Relaxed point defects in TlK2Sc3O6 (C2/m)

Each is one defect in a periodic cell, named by the atoms that it adds and removes. Nearby atoms may have rearranged, and its site needn't be the most stable one. Unless it was free, the lattice is the bulk crystal's, which may come from another functional.

One interstitial Tl atom (K10O30Sc15Tl6, charge +2, atomic moments summing to 0.9 μB), loosely relaxed in r2SCAN:
61
Lattice="0 -9.7012 0 7.4683 0 -6.1977 6.5351 -4.8506 6.1972" pbc="T T T"
Tl 7.362 -0.111 -5.884
O 5.708 -6.485 -4.31
O 5.597 -9.694 -4.157
O 5.637 -3.188 -4.169
O 8.411 -8.091 -4.103
O 8.413 -4.842 -4.084
O 8.433 -1.627 -4.115
Sc 6.526 -4.836 -3.161
Sc 6.555 -8.066 -3.072
Sc 9.308 -9.716 -3.026
Sc 9.323 -6.504 -2.965
Sc 6.483 -1.612 -3.034
Sc 9.296 -3.161 -2.921
O 4.584 -7.947 -2.201
O 4.686 -4.85 -2.247
O 4.622 -1.62 -2.067
O 7.462 -9.682 -2.023
O 10.268 -8.089 -1.979
O 7.438 -6.464 -2.043
O 7.437 -3.225 -1.999
O 10.253 -11.315 -1.939
O 10.267 -4.839 -1.944
Tl 3.621 -6.275 -0.972
Tl 11.26 -9.722 -0.224
K 11.32 -12.957 -0.067
K 2.817 -1.679 -0.1
K 8.278 -11.263 -0.047
K 8.466 -8.128 -0.005
K 13.989 -8.099 -0.002
K 0.131 -6.503 -0.043
K 11.184 -6.518 0.048
Tl 8.519 -4.76 -0.039
K 5.561 -3.3 -0.037
K 2.589 -8.551 0.209
K 6.116 -6.498 0.237
Tl 5.547 -9.666 0.27
Tl 2.684 -4.587 0.803
O 9.335 -12.951 1.83
O 9.279 -9.667 1.926
O 6.476 -11.3 1.978
O 9.303 -6.462 2.008
O 3.74 -9.723 2.118
O 6.52 -8.106 2.085
O 3.708 -6.431 2.132
O 6.483 -4.861 2.114
O 3.744 -3.212 2.145
Sc 10.311 -11.324 2.525
Sc 7.439 -12.974 3.048
Sc 10.255 -8.052 3.017
Sc 4.715 -11.301 3.134
Sc 7.489 -9.667 3.098
Sc 4.672 -8.065 3.14
Sc 10.245 -4.859 3.064
Sc 7.494 -6.459 3.18
Sc 4.732 -4.871 3.264
O 8.389 -11.356 3.963
O 8.423 -8.094 4.142
O 8.439 -4.83 4.11
O 5.644 -12.894 4.177
O 5.63 -9.709 4.2
O 5.6 -6.507 4.229

O in place of one K atom (K9O31Sc15Tl5, charge +1), loosely relaxed in r2SCAN:
60
Lattice="0 -9.7012 0 7.4683 0 -6.1977 6.5351 -4.8506 6.1972" pbc="T T T"
Tl 7.419 -9.809 -5.871
O 8.321 -1.504 -4.403
O 5.652 -9.706 -4.34
O 8.369 -8.185 -4.256
O 5.57 -6.431 -4.16
O 5.582 -3.226 -4.184
O 8.418 -4.815 -4.117
Sc 6.548 -8.014 -3.195
Sc 9.32 -6.438 -3.14
Sc 6.574 -4.839 -3.098
Sc 6.511 -1.65 -3.118
Sc 9.32 -9.665 -3.049
Sc 9.391 -3.312 -3.048
O 10.195 -11.306 -2.095
O 7.43 -9.702 -2.066
O 4.7 -8.09 -2.074
O 10.219 -8.072 -2.081
O 7.469 -6.509 -2.108
O 7.48 -3.147 -2.107
O 4.7 -1.571 -2.055
O 10.278 -4.87 -2.048
O 4.681 -4.822 -2.029
Tl 5.599 -9.646 -0.332
Tl 2.701 -4.902 -0.197
K 11.217 -12.894 -0.023
K 8.388 -11.299 -0.003
K 13.999 -8.276 0
K 8.394 -8.066 -0.003
K 2.672 -8.009 0.019
K 11.108 -6.53 -0.047
K 5.603 -6.445 0.028
K 2.864 -1.644 0.03
Tl 11.337 -9.797 0.127
K 5.597 -3.226 0.059
Tl 8.364 -4.823 0.364
O 3.696 -9.663 2.029
O 9.33 -9.653 2.016
O 9.305 -12.927 2.062
O 6.55 -11.344 2.13
O 3.812 -6.468 2.101
O 9.311 -6.427 2.066
O 3.818 -3.227 2.131
O 6.523 -7.952 2.167
O 6.562 -4.821 2.153
Sc 4.612 -8.149 3.048
Sc 10.241 -14.525 3.113
Sc 10.283 -11.262 3.085
Sc 4.628 -11.208 3.057
Sc 7.431 -9.67 3.09
Sc 10.268 -8.094 3.085
Sc 4.657 -4.894 3.1
Sc 7.483 -6.428 3.248
Sc 7.504 -12.863 3.271
O 8.481 -11.233 4.145
O 5.571 -9.659 4.113
O 5.492 -12.883 4.218
O 8.44 -8.073 4.214
O 8.508 -4.832 4.24
O 5.741 -6.163 4.561
O 6.366 -12.773 5.375

O in place of one K atom (K9O31Sc15Tl5, charge +3), loosely relaxed in r2SCAN:
60
Lattice="0 -9.7012 0 7.4683 0 -6.1977 6.5351 -4.8506 6.1972" pbc="T T T"
K 7.502 -3.22 -6.144
Tl 7.426 -9.708 -5.851
O 5.501 -6.366 -4.439
O 5.672 -9.739 -4.322
O 8.369 -8.237 -4.286
O 8.392 -1.508 -4.28
O 8.405 -4.78 -4.16
O 5.599 -3.234 -4.187
Sc 6.558 -8.087 -3.183
Sc 9.299 -6.419 -3.151
Sc 6.568 -4.777 -3.096
Sc 9.338 -3.307 -3.095
Sc 6.515 -1.648 -3.126
Sc 9.342 -9.675 -3.002
O 4.714 -8.032 -2.183
O 7.408 -6.514 -2.21
O 7.425 -9.668 -2.062
O 10.19 -8.052 -2.086
O 4.689 -4.854 -2.097
O 10.226 -4.877 -2.094
O 7.489 -3.16 -2.092
O 4.7 -1.554 -2.055
O 10.423 -11.216 -1.845
Tl 5.593 -9.649 -0.332
Tl 12.152 -10.532 -0.18
Tl 2.695 -4.875 -0.193
K 10.994 -13.258 -0.03
K 8.447 -11.273 0.014
K 8.43 -8.102 -0.006
K 2.694 -7.979 0.007
K 11.119 -6.69 -0.02
K 5.555 -6.468 -0.001
K 5.579 -3.229 0.015
K 2.852 -1.605 0.022
Tl 8.259 -4.899 0.373
O 9.269 -12.937 2.028
O 9.281 -9.627 2.029
O 6.531 -11.267 2.12
O 3.691 -9.668 2.054
O 3.815 -6.466 2.134
O 9.282 -6.412 2.089
O 3.78 -3.188 2.129
O 6.52 -4.806 2.175
O 6.466 -7.965 2.309
Sc 4.644 -11.255 2.952
Sc 10.227 -11.241 3.041
Sc 4.541 -8.128 3.043
Sc 10.231 -14.518 3.113
Sc 7.509 -9.634 3.091
Sc 10.28 -8.082 3.065
Sc 4.637 -4.859 3.128
Sc 7.517 -12.851 3.197
Sc 7.488 -6.404 3.282
O 8.473 -11.235 4.127
O 5.543 -12.818 4.203
O 8.445 -8.061 4.233
O 5.5 -9.653 4.332
O 8.474 -4.765 4.258
O 5.776 -5.995 4.682
O 6.027 -12.559 5.557

O in place of one K atom (K9O31Sc15Tl5, charge -1), loosely relaxed in r2SCAN:
60
Lattice="0 -9.7012 0 7.4683 0 -6.1977 6.5351 -4.8506 6.1972" pbc="T T T"
K 7.477 -3.181 -6.166
Tl 7.423 -9.592 -5.992
O 5.618 -9.702 -4.119
O 8.399 -8.129 -4.104
O 5.607 -6.481 -4.08
O 8.396 -4.801 -4.094
O 5.642 -3.199 -4.102
O 8.427 -1.638 -4.059
Sc 3.729 -9.7 -3.088
Sc 6.538 -8.058 -3.085
Sc 9.306 -6.474 -3.131
Sc 3.753 -6.43 -3.091
Sc 6.542 -4.843 -3.109
Sc 3.746 -3.222 -3.103
Sc 9.366 -3.23 -3.07
Sc 9.351 -9.687 -3.027
Sc 6.555 -1.626 -3.032
O 10.29 -8.057 -2.051
O 10.316 -11.312 -1.964
O 7.476 -9.698 -1.957
O 4.665 -8.079 -1.985
O 7.481 -6.469 -1.989
O 10.282 -4.89 -2.009
O 4.67 -4.829 -2.001
O 4.661 -1.605 -1.984
O 7.483 -3.227 -1.946
Tl 2.619 -4.898 -0.164
Tl 11.594 -9.981 -0.122
Tl 5.569 -9.655 -0.132
Tl 8.378 -4.878 -0.128
K 8.529 -8.129 0.029
K 2.621 -8.014 -0.01
K 11.245 -6.576 -0.005
K 5.564 -6.434 0.009
K 5.552 -3.23 0.048
K 2.745 -1.596 0.019
K 11.137 -13.046 0.068
K 8.452 -11.279 0.053
O 3.684 -9.712 2.026
O 6.576 -8.027 1.978
O 9.368 -6.464 2.045
O 3.714 -6.445 1.996
O 9.347 -12.911 2.051
O 6.549 -11.327 2.051
O 9.353 -9.669 2.052
O 6.499 -4.794 2.072
O 3.763 -3.199 2.082
Sc 4.67 -8.066 3.04
Sc 7.538 -12.893 3.116
Sc 4.67 -11.251 3.075
Sc 7.465 -9.673 3.083
Sc 7.457 -6.433 3.098
Sc 4.622 -4.909 3.065
O 8.454 -11.267 4.126
O 5.611 -9.61 4.068
O 5.57 -6.484 4.104
O 8.431 -4.828 4.145
O 5.587 -12.907 4.167
O 8.391 -8.05 4.173
O 5.934 -12.24 5.467

O in place of one K atom (K9O31Sc15Tl5, charge -3), loosely relaxed in r2SCAN:
60
Lattice="0 -9.7012 0 7.4683 0 -6.1977 6.5351 -4.8506 6.1972" pbc="T T T"
K 7.47 -2.769 -6.19
O 5.607 -9.692 -4.09
O 5.66 -3.188 -4.087
O 8.436 -8.153 -3.955
O 5.595 -6.517 -3.988
O 8.414 -1.624 -4.02
O 8.36 -4.777 -3.947
Sc 9.313 -6.492 -3.072
Sc 3.734 -6.444 -3.098
Sc 9.373 -9.715 -3.01
Sc 6.545 -8.079 -3.039
Sc 6.523 -4.841 -3.024
Sc 9.353 -3.223 -3.037
Sc 6.544 -1.612 -3.008
O 10.352 -11.343 -1.967
O 4.62 -8.101 -1.983
O 10.347 -8.047 -2.032
O 10.342 -4.878 -2.014
O 4.636 -4.83 -2.031
O 4.614 -1.621 -1.992
O 7.477 -9.72 -1.9
O 7.455 -6.487 -1.921
O 7.43 -3.195 -1.878
K 11.163 -12.978 0.015
K 8.554 -11.262 0.027
Tl 12.194 -10.126 -0.004
Tl 5.636 -9.713 -0.005
K 2.822 -8.113 -0.018
K 8.617 -8.146 -0.004
O 0.051 -6.658 -0.006
K 11.295 -6.514 -0.009
K 5.45 -6.416 -0.033
Tl 1.888 -5.236 -0.004
Tl 8.358 -4.867 0.017
K 5.384 -3.296 -0.004
K 2.703 -1.65 -0.002
O 6.545 -11.345 1.914
O 6.579 -8.046 1.866
O 6.524 -4.868 1.903
O 9.381 -12.956 1.974
O 3.654 -9.727 2.004
O 9.373 -9.674 2.017
O 3.65 -6.492 1.968
O 9.382 -6.47 1.993
O 3.66 -3.2 2.022
Sc 7.462 -12.924 3.034
Sc 7.484 -9.692 3.017
Sc 4.655 -8.077 3.027
Sc 7.453 -6.466 3.018
Sc 4.629 -4.861 3.009
Sc 4.68 -11.34 3.066
Sc 10.271 -8.096 3.089
Sc 10.267 -4.85 3.099
O 5.643 -9.642 3.926
O 5.564 -12.996 3.953
O 8.412 -11.352 3.973
O 5.584 -6.481 4.018
O 8.346 -8.04 4.084
O 8.387 -4.843 4.094
Tl 6.53 -13.783 6.191

O in place of one K atom (K9O31Sc15Tl5, charge +2, atomic moments summing to 0.9 μB), loosely relaxed in r2SCAN:
60
Lattice="0 -9.7012 0 7.4683 0 -6.1977 6.5351 -4.8506 6.1972" pbc="T T T"
Tl 7.442 -9.818 -5.885
O 5.669 -9.709 -4.361
O 8.346 -1.493 -4.384
O 5.554 -6.391 -4.272
O 5.577 -3.26 -4.27
O 8.396 -8.179 -4.23
O 8.436 -4.808 -4.103
Sc 6.56 -8.035 -3.227
Sc 9.313 -6.429 -3.132
Sc 6.58 -4.826 -3.105
Sc 6.517 -1.635 -3.15
Sc 9.325 -9.662 -3.026
Sc 9.385 -3.31 -3.033
O 7.401 -9.696 -2.083
O 4.713 -8.068 -2.133
O 7.429 -6.505 -2.144
O 4.682 -4.826 -2.066
O 7.455 -3.143 -2.133
O 4.706 -1.585 -2.102
O 10.214 -11.284 -1.999
O 10.222 -8.093 -2.006
O 10.266 -4.868 -2.04
Tl 5.576 -9.641 -0.375
Tl 2.726 -4.905 -0.223
K 11.196 -12.941 -0.033
K 8.357 -11.299 0.006
K 8.369 -8.063 -0.002
K 2.675 -8.005 0.036
K 5.59 -6.453 0.03
K 11.102 -6.52 -0.047
K 0.06 -3.393 0.015
K 2.881 -1.645 0.039
Tl 11.413 -9.829 0.101
K 5.586 -3.22 0.057
Tl 8.344 -4.825 0.36
O 9.347 -9.661 1.958
O 9.287 -12.935 2.053
O 3.697 -9.665 2.075
O 3.805 -6.483 2.144
O 9.297 -6.423 2.058
O 6.53 -11.32 2.166
O 6.501 -7.979 2.211
O 6.555 -4.821 2.164
O 3.807 -3.205 2.17
Sc 10.23 -14.527 3.094
Sc 10.272 -11.269 3.056
Sc 4.627 -11.219 3.082
Sc 7.43 -9.671 3.102
Sc 4.602 -8.141 3.084
Sc 10.265 -8.092 3.059
Sc 4.655 -4.893 3.121
Sc 7.502 -12.87 3.282
Sc 7.481 -6.426 3.252
O 8.498 -11.22 4.125
O 5.502 -12.888 4.238
O 5.535 -9.664 4.228
O 8.461 -8.091 4.192
O 8.514 -4.833 4.242
O 5.753 -6.157 4.575
O 6.38 -12.768 5.388

O in place of one K atom (K9O31Sc15Tl5, charge -2, atomic moments summing to 0.8 μB), loosely relaxed in r2SCAN:
60
Lattice="0 -9.7012 0 7.4683 0 -6.1977 6.5351 -4.8506 6.1972" pbc="T T T"
K 7.474 -2.964 -6.19
O 5.603 -9.691 -4.122
O 5.595 -6.5 -4.061
O 5.642 -3.205 -4.129
O 8.419 -1.625 -4.068
O 8.425 -8.125 -4.041
O 8.384 -4.792 -4.037
Sc 3.734 -9.699 -3.098
Sc 6.545 -8.075 -3.07
Sc 3.733 -6.451 -3.098
Sc 9.319 -6.484 -3.08
Sc 6.539 -4.845 -3.067
Sc 9.352 -3.226 -3.054
Sc 9.363 -9.703 -3.046
Sc 6.547 -1.611 -3.047
O 10.322 -11.326 -1.976
O 7.48 -9.71 -1.955
O 4.639 -8.09 -1.999
O 10.32 -8.056 -2.034
O 7.462 -6.479 -1.966
O 10.32 -4.871 -2.014
O 4.657 -4.838 -2.042
O 4.636 -1.62 -2.011
O 7.444 -3.207 -1.939
K 11.214 -12.957 0.012
K 8.496 -11.277 0.02
Tl 11.775 -9.953 -0.011
Tl 5.614 -9.701 -0.02
K 2.779 -8.089 -0.015
K 8.561 -8.137 0.002
O 0.058 -6.673 -0.004
K 11.277 -6.499 -0.012
K 5.505 -6.428 -0.025
Tl 2.263 -5.079 0.006
Tl 8.384 -4.856 0.031
K 5.441 -3.287 -0.008
K 2.726 -1.639 0
O 6.563 -8.059 1.929
O 9.366 -12.945 1.99
O 6.534 -11.334 1.961
O 3.681 -9.72 2.007
O 9.352 -9.683 2.03
O 3.677 -6.476 1.977
O 9.364 -6.469 2.009
O 6.524 -4.857 1.954
O 3.687 -3.206 2.026
Sc 4.654 -8.079 3.043
Sc 4.637 -4.854 3.04
Sc 7.464 -12.92 3.057
Sc 4.677 -11.334 3.08
Sc 7.468 -9.696 3.06
Sc 10.271 -8.096 3.091
Sc 7.453 -6.464 3.053
O 5.578 -12.974 4.036
O 5.621 -9.652 4.025
O 8.406 -11.34 4.051
O 8.363 -8.054 4.12
O 5.583 -6.48 4.066
O 8.393 -4.842 4.123
Tl 6.53 -14.089 6.184

O in place of one Sc atom (K10O31Sc14Tl5, charge +1), loosely relaxed in r2SCAN:
60
Lattice="0 -9.7012 0 7.4683 0 -6.1977 6.5351 -4.8506 6.1972" pbc="T T T"
Tl 7.429 -0.003 -6.159
O 8.819 -4.846 -4.726
O 5.558 -9.709 -4.183
O 8.36 -8.112 -4.225
O 5.405 -3.088 -4.194
O 8.36 -1.605 -4.239
O 5.689 -6.443 -3.931
Sc 9.427 -6.502 -3.336
Sc 9.343 -3.173 -3.238
Sc 9.379 -9.713 -3.093
Sc 6.537 -8.326 -3.107
O 6.536 -5.572 -3.085
Sc 6.535 -1.778 -3.098
Sc 3.727 -3.173 -2.959
Sc 3.638 -6.502 -2.854
O 7.386 -6.455 -2.254
O 10.288 -11.373 -2.177
O 10.186 -4.859 -2.186
O 10.214 -7.986 -2.142
O 7.507 -9.711 -2.02
O 4.709 -8.113 -1.976
O 7.666 -3.085 -1.999
O 4.708 -1.602 -1.954
O 4.249 -4.846 -1.469
Tl 8.356 -4.783 -0.581
K 11.142 -12.884 -0.078
K 13.892 -11.309 -0.05
Tl 5.637 -9.704 -0.083
K 8.5 -11.251 0.047
K 2.798 -8.122 0.003
K 13.866 -8.063 -0.019
K 5.713 -6.46 0.049
K 11.104 -6.404 -0.049
Tl 2.799 -4.743 0.002
K 5.736 -3.211 0.024
K 2.802 -1.53 0.003
K 8.456 -8.039 0.089
Tl 11.25 -9.634 0.586
O 3.777 -3.251 1.846
O 3.775 -6.465 1.883
O 3.724 -9.672 2.015
O 9.392 -12.837 2.139
O 6.612 -11.307 2.059
O 6.601 -8.067 2.083
O 6.537 -4.845 2.084
O 9.418 -9.708 2.187
O 9.317 -6.524 2.178
Sc 4.689 -4.833 3.047
Sc 7.445 -12.945 3.098
Sc 4.691 -11.283 3.053
Sc 7.443 -9.682 3.15
Sc 4.694 -8.101 3.095
Sc 7.444 -6.435 3.147
Sc 10.225 -4.86 3.089
O 5.537 -12.92 4.117
O 5.599 -9.697 4.116
O 5.523 -6.454 4.144
O 8.41 -4.825 4.184
O 8.361 -11.314 4.319
O 8.359 -8.101 4.353

O in place of one Sc atom (K10O31Sc14Tl5, charge -1), loosely relaxed in r2SCAN:
60
Lattice="0 -9.7012 0 7.4683 0 -6.1977 6.5351 -4.8506 6.1972" pbc="T T T"
Tl 7.372 -9.651 -5.888
O 8.783 -4.83 -4.678
O 5.344 -6.971 -4.415
O 8.383 -1.562 -4.261
O 8.376 -8.063 -4.233
O 5.409 -2.977 -4.184
O 5.595 -9.698 -4.109
O 5.729 -5.899 -3.456
Sc 9.359 -6.506 -3.194
Sc 9.32 -3.166 -3.243
Sc 9.387 -9.683 -3.06
Sc 6.533 -1.658 -3.081
Sc 6.586 -7.994 -3.004
Sc 3.728 -6.481 -2.915
Sc 3.762 -3.156 -2.94
O 10.29 -11.353 -2.191
O 10.33 -8.033 -2.16
O 10.223 -4.828 -2.193
O 7.523 -9.673 -2.029
O 7.667 -3.049 -2.046
O 4.709 -8.081 -1.919
O 7.788 -6.693 -1.909
O 4.715 -1.584 -1.904
O 4.246 -4.8 -1.422
Tl 8.313 -4.828 -0.628
K 11.071 -12.981 -0.201
Tl 5.683 -9.683 -0.16
K 11.1 -6.402 -0.054
K 13.877 -11.298 -0.05
K 2.786 -8.113 0.006
K 13.885 -8.022 -0.044
K 5.756 -6.452 0.033
K 5.767 -3.193 0.041
K 2.796 -1.528 -0.013
K 8.541 -11.297 0.073
K 8.524 -8.099 0.115
Tl 2.835 -4.804 0.087
Tl 11.312 -9.61 0.625
O 3.778 -3.24 1.827
O 3.787 -6.426 1.85
O 3.731 -9.675 1.981
O 6.637 -11.302 2.069
O 6.642 -8.054 2.071
O 6.552 -4.828 2.097
O 9.324 -12.871 2.194
O 9.434 -9.682 2.184
O 9.345 -6.501 2.192
Sc 4.709 -11.27 3.031
Sc 4.717 -8.091 3.042
Sc 4.708 -4.833 3.043
Sc 10.259 -14.518 3.082
Sc 7.47 -12.945 3.149
Sc 7.478 -9.675 3.158
Sc 7.47 -6.421 3.162
O 5.517 -12.89 4.101
O 5.618 -9.685 4.095
O 5.52 -6.459 4.117
O 8.427 -4.831 4.206
O 8.391 -11.273 4.345
O 8.359 -8.07 4.335

O in place of one Sc atom (K10O31Sc14Tl5, charge -3), loosely relaxed in r2SCAN:
60
Lattice="0 -9.7012 0 7.4683 0 -6.1977 6.5351 -4.8506 6.1972" pbc="T T T"
Tl 7.373 -9.698 -6.058
O 8.888 -4.845 -4.651
O 5.408 -6.718 -4.256
O 5.412 -2.986 -4.256
O 8.362 -8.063 -4.219
O 8.361 -1.635 -4.219
O 5.528 -9.702 -4.143
O 7.846 -4.854 -3.562
Sc 9.251 -6.467 -3.156
Sc 9.245 -3.234 -3.158
Sc 6.515 -8.025 -3.091
Sc 6.515 -1.674 -3.089
Sc 9.335 -9.703 -3.025
Sc 3.775 -6.48 -3.045
Sc 3.775 -3.222 -3.048
O 10.223 -11.33 -2.06
O 10.22 -8.072 -2.059
O 10.206 -4.851 -2.058
O 7.445 -9.7 -2.045
O 4.537 -4.852 -1.985
O 4.637 -8.093 -1.946
O 7.563 -6.805 -1.856
O 7.569 -2.894 -1.857
O 4.639 -1.611 -1.945
Tl 8.168 -4.85 -0.633
Tl 2.853 -4.848 -0.396
Tl 5.642 -9.7 -0.3
K 11.033 -12.979 -0.035
K 13.945 -11.297 0.015
K 13.942 -8.099 0.016
K 11.036 -6.429 -0.039
K 8.485 -11.275 0.092
K 2.786 -8.079 0.067
K 8.485 -8.121 0.095
K 5.606 -6.47 0.059
K 5.605 -3.23 0.066
K 2.788 -1.622 0.064
Tl 11.342 -9.705 0.593
O 9.287 -12.933 2.113
O 6.553 -11.346 2.071
O 3.679 -9.699 2.064
O 9.346 -9.7 2.071
O 6.551 -8.057 2.069
O 3.779 -6.521 2.072
O 9.289 -6.471 2.11
O 6.466 -4.849 2.114
O 3.78 -3.181 2.073
Sc 7.44 -12.957 3.134
Sc 4.626 -11.315 3.145
Sc 7.402 -9.701 3.089
Sc 4.627 -8.089 3.14
Sc 7.442 -6.447 3.138
Sc 10.202 -4.851 3.06
Sc 4.621 -4.85 3.09
O 5.55 -12.918 4.229
O 8.355 -11.323 4.223
O 5.638 -9.703 4.161
O 8.355 -8.079 4.221
O 5.552 -6.482 4.228
O 8.392 -4.852 4.236

O in place of one Sc atom (K10O31Sc14Tl5, charge -5), relaxed in r2SCAN:
60
Lattice="0 -9.7012 0 7.4683 0 -6.1977 6.5351 -4.8506 6.1972" pbc="T T T"
O 6.592 -8.03 -5.463
O 8.581 -4.797 -4.166
O 8.663 -8.087 -4.079
O 5.434 -2.993 -4.135
O 8.395 -1.629 -4.09
O 5.479 -9.799 -3.96
O 5.321 -6.427 -3.967
Sc 6.566 -7.985 -3.484
Sc 9.299 -6.451 -3.088
Sc 9.282 -3.199 -3.097
Sc 9.38 -9.653 -2.981
Sc 6.533 -1.649 -3.044
Sc 3.707 -6.395 -2.852
Sc 3.736 -3.195 -2.907
O 10.321 -11.298 -2.043
O 7.507 -9.685 -2.016
O 10.362 -8.028 -1.978
O 7.615 -6.679 -1.969
O 10.29 -4.823 -1.991
O 4.525 -8.075 -1.876
O 4.392 -4.76 -1.772
O 7.623 -2.978 -1.836
O 4.621 -1.602 -1.829
Tl 8.238 -4.866 -0.575
Tl 5.661 -9.6 -0.376
K 10.912 -12.848 -0.008
K 2.699 -8.058 0.05
K 13.951 -8.041 0.04
K 5.641 -6.445 -0.049
K 5.652 -3.188 0.038
K 8.477 -11.206 0.102
K 8.512 -8.068 0.052
K 11.125 -6.375 0.061
K 2.779 -1.55 0.064
Tl 2.832 -4.789 0.255
Tl 11.351 -9.674 0.729
O 6.56 -11.281 2.014
O 3.711 -9.677 2.039
O 6.576 -8.005 2.018
O 3.778 -6.436 1.972
O 6.476 -4.825 2.041
O 3.746 -3.178 1.992
O 9.295 -12.875 2.116
O 9.327 -9.623 2.115
O 9.304 -6.447 2.134
Sc 10.193 -14.487 3.111
Sc 7.444 -12.884 3.083
Sc 4.658 -11.266 3.111
Sc 7.433 -9.636 3.093
Sc 4.645 -8.054 3.088
Sc 7.456 -6.421 3.099
Sc 4.68 -4.811 3.11
O 5.566 -12.898 4.078
O 5.619 -9.636 4.087
O 5.517 -6.45 4.122
O 8.276 -11.289 4.193
O 8.297 -8.003 4.226
O 8.362 -4.787 4.179
K 6.601 -10.96 6.094
Tl 6.534 -4.949 6.194

O in place of one Sc atom (K10O31Sc14Tl5, charge -2, atomic moments summing to 0.9 μB), loosely relaxed in r2SCAN:
60
Lattice="0 -9.7012 0 7.4683 0 -6.1977 6.5351 -4.8506 6.1972" pbc="T T T"
Tl 7.382 -9.651 -5.881
O 8.674 -4.835 -4.44
O 8.388 -8.057 -4.213
O 5.425 -2.98 -4.198
O 8.391 -1.576 -4.243
O 5.601 -9.705 -4.12
O 5.764 -5.923 -3.514
Sc 9.354 -6.467 -3.179
Sc 9.311 -3.198 -3.218
Sc 6.532 -1.653 -3.078
Sc 9.396 -9.684 -3.049
Sc 6.58 -7.997 -3.011
Sc 3.761 -3.183 -2.957
Sc 3.751 -6.455 -2.947
O 10.288 -11.325 -2.135
O 10.323 -8.059 -2.103
O 10.24 -4.835 -2.122
O 7.519 -9.667 -2.024
O 7.65 -3.027 -2.005
O 4.701 -8.066 -1.936
O 7.767 -6.697 -1.89
O 4.699 -1.586 -1.922
O 4.318 -4.783 -1.608
Tl 8.287 -4.831 -0.587
K 11.06 -12.997 -0.199
Tl 5.672 -9.681 -0.147
K 13.939 -11.282 -0.034
K 2.787 -8.089 0.003
K 13.943 -8.043 -0.023
K 5.699 -6.438 0.018
K 11.105 -6.404 -0.044
K 5.711 -3.204 0.033
K 2.791 -1.554 -0.013
K 8.534 -11.294 0.062
K 8.526 -8.103 0.108
Tl 2.815 -4.814 0.099
Tl 11.336 -9.61 0.574
O 11.908 -11.845 1.732
O 3.804 -6.46 1.934
O 3.792 -3.206 1.922
O 6.608 -11.3 2.04
O 3.73 -9.676 1.99
O 6.61 -8.051 2.04
O 9.331 -12.887 2.142
O 9.429 -9.687 2.116
O 9.352 -6.471 2.138
O 6.523 -4.826 2.078
Sc 10.259 -14.516 3.067
Sc 7.483 -12.934 3.119
Sc 4.691 -11.282 3.063
Sc 7.477 -9.671 3.134
Sc 4.697 -8.077 3.072
Sc 7.485 -6.422 3.128
Sc 4.71 -4.834 3.073
O 5.547 -12.888 4.135
O 5.645 -9.682 4.11
O 5.553 -6.461 4.148
O 8.38 -11.307 4.246
O 8.343 -8.035 4.246
O 8.434 -4.826 4.194

O in place of one Sc atom (K10O31Sc14Tl5, charge -4, atomic moments summing to 0.9 μB), loosely relaxed in r2SCAN:
60
Lattice="0 -9.7012 0 7.4683 0 -6.1977 6.5351 -4.8506 6.1972" pbc="T T T"
K 7.402 -3.173 -6.134
O 8.6 -4.79 -4.199
O 8.376 -1.6 -4.173
O 8.633 -8.078 -4.125
O 5.339 -6.499 -4.061
O 5.421 -2.996 -4.147
O 5.463 -9.821 -3.954
Sc 6.56 -8.022 -3.391
Sc 9.299 -6.448 -3.116
Sc 9.276 -3.184 -3.129
Sc 6.53 -1.653 -3.073
Sc 9.37 -9.643 -3.013
Sc 3.725 -6.41 -2.882
Sc 3.753 -3.21 -2.901
O 10.299 -11.286 -2.069
O 7.493 -9.667 -2.042
O 10.34 -8.024 -1.992
O 7.594 -6.698 -2.003
O 10.268 -4.811 -2.015
O 4.605 -8.075 -1.91
O 7.634 -2.957 -1.869
O 4.429 -4.799 -1.807
O 4.63 -1.606 -1.822
Tl 8.201 -4.869 -0.626
Tl 5.674 -9.621 -0.357
K 0.063 -6.146 -0.05
K 10.829 -12.846 -0.027
K 5.645 -6.455 -0.011
K 5.658 -3.193 0.047
K 8.454 -11.19 0.094
K 8.501 -8.056 0.054
K 2.783 -8.034 0.07
K 11.091 -6.352 0.076
K 2.785 -1.532 0.084
Tl 2.84 -4.771 0.199
O 13.033 -12.938 0.745
Tl 11.329 -9.659 0.675
O 6.565 -11.288 2.047
O 3.807 -6.435 2.02
O 3.767 -3.175 2.01
O 9.292 -12.902 2.145
O 3.736 -9.656 2.063
O 9.326 -9.632 2.127
O 6.57 -7.999 2.066
O 6.486 -4.825 2.077
O 9.302 -6.444 2.163
Sc 10.214 -14.51 3.129
Sc 7.453 -12.874 3.084
Sc 4.66 -11.258 3.129
Sc 7.436 -9.64 3.129
Sc 4.648 -8.058 3.129
Sc 7.465 -6.431 3.101
Sc 4.672 -4.804 3.103
O 5.58 -12.91 4.134
O 5.622 -9.642 4.128
O 8.309 -11.295 4.216
O 5.548 -6.41 4.233
O 8.31 -8.012 4.252
O 8.348 -4.794 4.261
Tl 6.527 -4.845 5.977
